Relaxed structures: P63/mmc Co(10-10) on P63/mmc MnSb(10-11)

6 cells of Co(10-10) on 2 of MnSb(10-11), with [1-210] along [2-1-1-3]; the film is strained by −1.4% and −4.2% in the plane and +3.1% along its normal. The learned potential PET-MAD placed the film on the substrate, for up to three pairs of terminations. DFT then relaxed up to 6 Å on each side of the interface, with the rest of the substrate held and the rest of the film rigid, and the same atoms of each slab alone.

The interface (72 Co, 16 Mn and 16 Sb atoms), relaxed in r2SCAN+rVV10:
104
Lattice="2.0623 6.7804 0 -8.2493 0 0 0 0 38.4" pbc="T T F"
Sb -6.187 1.732 7.312
Sb -2.062 1.732 7.312
Mn -4.125 3.584 7.565
Mn 0 3.584 7.565
Sb -6.187 5.436 7.818
Sb -2.062 5.436 7.818
Mn -4.125 1.135 9.083
Mn 0 1.135 9.083
Sb -4.125 3.614 10.348
Sb 0 3.614 10.348
Mn -6.187 5.466 10.601
Mn -2.062 5.466 10.601
Sb -6.187 0.537 10.854
Sb -2.062 0.537 10.854
Mn -6.187 3.017 12.119
Mn -2.062 3.017 12.119
Sb -6.162 5.483 13.412
Sb -2.011 5.488 13.368
Mn -6.16 0.575 13.629
Mn -2.057 0.553 13.723
Sb -0.006 2.376 13.824
Sb -4.112 2.422 13.868
Mn 0.055 4.682 15.235
Mn -3.983 4.85 15.152
Sb -6.416 0.762 16.373
Sb -2.546 0.308 16.561
Sb -2.049 3.706 16.814
Sb -5.905 4.341 16.937
Mn -4.266 2.076 17.711
Mn 0.339 2.798 17.821
Mn -2.744 6.044 17.925
Mn -0.3 0.06 17.954
Co -1.935 1.923 18.962
Co -6.424 0.852 19.133
Co -1.305 4.239 19.24
Co -5.008 5.331 19.249
Co -0.597 6.483 19.186
Co -5.8 3.143 19.279
Co -4.308 1.117 20.148
Co 0.126 2.189 20.214
Co -3.555 3.352 20.15
Co 0.815 4.497 20.202
Co -2.927 5.619 20.315
Co 1.537 6.702 20.329
Co -2.218 1.267 21.38
Co -6.668 0.102 21.461
Co -5.989 2.337 21.476
Co -1.519 3.498 21.483
Co -5.285 4.607 21.494
Co -0.804 5.76 21.477
Co -4.507 0.388 22.49
Co -0.091 1.465 22.515
Co -3.845 2.645 22.459
Co 0.632 3.718 22.481
Co -3.147 4.894 22.546
Co 1.309 5.973 22.557
Co -2.46 0.381 23.778
Co -6.252 1.485 23.804
Co -1.798 2.64 23.788
Co -5.564 3.739 23.806
Co -1.073 4.883 23.814
Co -4.872 6.011 23.818
Co -0.283 0.775 24.732
Co -4.069 1.91 24.711
Co 0.396 3.031 24.719
Co -3.38 4.17 24.738
Co 1.097 5.29 24.748
Co -2.681 6.435 24.716
Co -6.611 0.309 26.108
Co -2.143 1.439 26.108
Co -5.924 2.569 26.108
Co -1.455 3.699 26.108
Co -5.236 4.829 26.108
Co -0.768 5.96 26.108
Co -4.377 0.874 26.842
Co 0.092 2.004 26.842
Co -3.689 3.134 26.842
Co 0.779 4.264 26.842
Co -3.002 5.394 26.842
Co 1.466 6.524 26.842
Co -2.486 0.309 28.31
Co -6.267 1.439 28.31
Co -1.799 2.569 28.31
Co -5.58 3.699 28.31
Co -1.111 4.829 28.31
Co -4.892 5.96 28.31
Co -0.252 0.874 29.044
Co -4.033 2.004 29.044
Co 0.435 3.134 29.044
Co -3.346 4.264 29.044
Co 1.123 5.394 29.044
Co -2.658 6.524 29.044
Co -6.611 0.309 30.512
Co -2.143 1.439 30.512
Co -5.924 2.569 30.512
Co -1.455 3.699 30.512
Co -5.236 4.829 30.512
Co -0.768 5.96 30.512
Co -4.377 0.874 31.246
Co 0.092 2.004 31.246
Co -3.689 3.134 31.246
Co 0.779 4.264 31.246
Co -3.002 5.394 31.246
Co 1.466 6.524 31.246

The slab of P63/mmc MnSb(10-11) alone (16 Mn and 16 Sb atoms), relaxed in r2SCAN+rVV10:
32
Lattice="2.0623 6.7804 0 -8.2493 0 0 0 0 24" pbc="T T F"
Sb -6.187 1.732 6.56
Sb -2.062 1.732 6.56
Mn -4.125 3.584 6.813
Mn 0 3.584 6.813
Sb -6.187 5.436 7.066
Sb -2.062 5.436 7.066
Mn -4.125 1.135 8.331
Mn 0 1.135 8.331
Sb -4.125 3.614 9.596
Sb 0 3.614 9.596
Mn -6.187 5.466 9.849
Mn -2.062 5.466 9.849
Sb -6.187 0.537 10.102
Sb -2.062 0.537 10.102
Mn -6.187 3.017 11.367
Mn -2.062 3.017 11.367
Sb -6.189 5.481 12.64
Sb -2.065 5.481 12.64
Mn -6.189 0.552 12.904
Mn -2.064 0.552 12.904
Sb -4.122 2.417 13.06
Sb 0.002 2.417 13.06
Mn -4.127 4.86 14.449
Mn -0.002 4.86 14.449
Sb -6.194 0.599 15.71
Sb -2.07 0.599 15.71
Mn -4.131 2.41 15.796
Mn -0.006 2.41 15.796
Sb -6.193 4.092 16.274
Sb -2.069 4.092 16.274
Mn -6.192 6.553 17.189
Mn -2.068 6.553 17.189

The strained slab of P63/mmc Co(10-10) alone (72 Co atoms), relaxed in r2SCAN+rVV10:
72
Lattice="2.0623 6.7804 0 -8.2493 0 0 0 0 25.6" pbc="T T F"
Co -2.12 0.009 6.993
Co -5.901 1.139 6.993
Co -1.432 2.269 6.993
Co -5.213 3.4 6.993
Co -0.745 4.53 6.993
Co -4.526 5.66 6.993
Co 0.114 0.574 7.7
Co -3.667 1.704 7.7
Co 0.802 2.834 7.7
Co -2.979 3.965 7.7
Co 1.489 5.095 7.7
Co -2.292 6.225 7.7
Co -6.245 0.009 9.118
Co -1.776 1.139 9.118
Co -5.557 2.269 9.118
Co -1.089 3.4 9.118
Co -4.87 4.53 9.118
Co -0.401 5.66 9.118
Co -4.01 0.574 9.918
Co 0.458 1.704 9.918
Co -3.323 2.834 9.918
Co 1.146 3.965 9.918
Co -2.635 5.095 9.918
Co 1.833 6.225 9.918
Co -2.12 0.009 11.326
Co -5.901 1.139 11.326
Co -1.432 2.269 11.326
Co -5.213 3.4 11.326
Co -0.745 4.53 11.326
Co -4.526 5.66 11.326
Co 0.114 0.574 12.109
Co -3.667 1.704 12.109
Co 0.802 2.834 12.109
Co -2.979 3.965 12.109
Co 1.489 5.095 12.109
Co -2.292 6.225 12.109
Co -6.245 0.009 13.534
Co -1.776 1.139 13.534
Co -5.557 2.269 13.534
Co -1.089 3.4 13.534
Co -4.87 4.53 13.534
Co -0.401 5.66 13.534
Co -4.01 0.574 14.268
Co 0.458 1.704 14.268
Co -3.323 2.834 14.268
Co 1.145 3.965 14.268
Co -2.635 5.095 14.268
Co 1.833 6.225 14.268
Co -2.12 0.009 15.736
Co -5.901 1.139 15.736
Co -1.432 2.269 15.736
Co -5.213 3.4 15.736
Co -0.745 4.53 15.736
Co -4.526 5.66 15.736
Co 0.114 0.574 16.47
Co -3.667 1.704 16.47
Co 0.802 2.834 16.47
Co -2.979 3.965 16.47
Co 1.489 5.095 16.47
Co -2.292 6.225 16.47
Co -6.245 0.009 17.938
Co -1.776 1.139 17.938
Co -5.557 2.269 17.938
Co -1.089 3.4 17.938
Co -4.87 4.53 17.938
Co -0.401 5.66 17.938
Co -4.01 0.574 18.672
Co 0.458 1.704 18.672
Co -3.323 2.834 18.672
Co 1.145 3.965 18.672
Co -2.635 5.095 18.672
Co 1.833 6.225 18.672

The interface (72 Co, 16 Mn and 16 Sb atoms), relaxed in r2SCAN+rVV10:
104
Lattice="2.0623 6.7804 0 -8.2493 0 0 0 0 38.4" pbc="T T F"
Mn -4.125 6.034 7.055
Mn 0 6.034 7.055
Sb -6.187 1.732 8.32
Sb -2.062 1.732 8.32
Mn -4.125 3.584 8.573
Mn 0 3.584 8.573
Sb -6.187 5.436 8.826
Sb -2.062 5.436 8.826
Mn -4.125 1.135 10.091
Mn 0 1.135 10.091
Sb -4.125 3.614 11.356
Sb 0 3.614 11.356
Mn -6.187 5.466 11.609
Mn -2.062 5.466 11.609
Sb -6.187 0.537 11.862
Sb -2.062 0.537 11.862
Mn -6.181 3.021 13.101
Mn -2.056 3.02 13.118
Sb -6.191 5.491 14.379
Sb -2.039 5.502 14.386
Mn -6.188 0.549 14.656
Mn -2.019 0.576 14.662
Sb -4.129 2.381 14.849
Sb 0.021 2.463 14.873
Mn -4.119 4.82 16.112
Mn -0.002 4.939 16.25
Sb -6.253 0.404 17.45
Sb -2.022 0.68 17.46
Mn -4.221 2.191 17.576
Mn 0.161 2.344 17.587
Sb -2.136 4.098 17.995
Sb -6.15 4.242 18.017
Co -3.966 5.45 19.57
Co -0.925 1.996 19.705
Co -0.088 4.237 19.65
Co -5.241 0.9 19.75
Co -4.522 3.159 19.799
Co 0.583 6.474 19.764
Co -7.526 0.392 20.46
Co -3.083 1.387 20.508
Co -6.84 2.609 20.468
Co -1.684 5.923 20.453
Co -2.386 3.698 20.573
Co -6.097 4.883 20.559
Co -3.572 6.516 21.843
Co -1.157 0.863 21.897
Co -4.949 2.008 21.91
Co -0.465 3.126 21.876
Co 0.207 5.382 21.885
Co -4.258 4.276 21.964
Co -3.405 0.302 22.676
Co -7.174 1.437 22.674
Co -2.705 2.561 22.687
Co -6.487 3.699 22.692
Co -2.017 4.839 22.699
Co -5.817 5.976 22.695
Co -5.286 0.872 24.075
Co -0.819 2.006 24.082
Co -4.595 3.132 24.102
Co -0.128 4.261 24.075
Co -3.916 5.402 24.084
Co 0.55 6.523 24.08
Co -7.526 0.314 24.871
Co -3.05 1.434 24.873
Co -6.834 2.568 24.868
Co -2.369 3.701 24.872
Co -6.145 4.831 24.872
Co -1.679 5.958 24.874
Co -1.162 0.877 26.291
Co -4.943 2.007 26.291
Co -0.474 3.137 26.291
Co -4.255 4.267 26.291
Co 0.213 5.397 26.291
Co -3.568 6.527 26.291
Co -3.396 0.312 27.025
Co -7.177 1.442 27.025
Co -2.709 2.572 27.025
Co -6.49 3.702 27.025
Co -2.021 4.832 27.025
Co -5.802 5.962 27.025
Co -5.287 0.877 28.493
Co -0.818 2.007 28.493
Co -4.599 3.137 28.493
Co -0.131 4.267 28.493
Co -3.912 5.397 28.493
Co 0.557 6.527 28.493
Co -7.521 0.312 29.227
Co -3.052 1.442 29.227
Co -6.833 2.572 29.227
Co -2.365 3.702 29.227
Co -6.146 4.832 29.227
Co -1.677 5.962 29.227
Co -1.162 0.877 30.695
Co -4.943 2.007 30.695
Co -0.474 3.137 30.695
Co -4.255 4.267 30.695
Co 0.213 5.397 30.695
Co -3.568 6.527 30.695
Co -3.396 0.312 31.429
Co -7.177 1.442 31.429
Co -2.709 2.572 31.429
Co -6.49 3.702 31.429
Co -2.021 4.832 31.429
Co -5.802 5.962 31.429

The slab of P63/mmc MnSb(10-11) alone (16 Mn and 16 Sb atoms), relaxed in r2SCAN+rVV10:
32
Lattice="2.0623 6.7804 0 -8.2493 0 0 0 0 24" pbc="T T F"
Mn -4.125 6.034 6.56
Mn 0 6.034 6.56
Sb -6.187 1.732 7.825
Sb -2.062 1.732 7.825
Mn -4.125 3.584 8.078
Mn 0 3.584 8.078
Sb -6.187 5.436 8.331
Sb -2.062 5.436 8.331
Mn -4.125 1.135 9.596
Mn 0 1.135 9.596
Sb -4.125 3.614 10.861
Sb 0 3.614 10.861
Mn -6.187 5.466 11.114
Mn -2.062 5.466 11.114
Sb -6.187 0.537 11.367
Sb -2.062 0.537 11.367
Mn -6.184 3.024 12.574
Mn -2.059 3.024 12.574
Sb -6.189 5.477 13.919
Sb -2.064 5.477 13.919
Mn -6.187 0.561 14.17
Mn -2.062 0.561 14.17
Sb -4.122 2.411 14.308
Sb 0.003 2.411 14.308
Mn -4.133 4.849 15.71
Mn -0.008 4.849 15.71
Sb -6.195 0.547 16.94
Sb -2.07 0.547 16.94
Mn -4.134 2.272 17.02
Mn -0.009 2.272 17.02
Sb -6.199 4.07 17.395
Sb -2.074 4.07 17.395
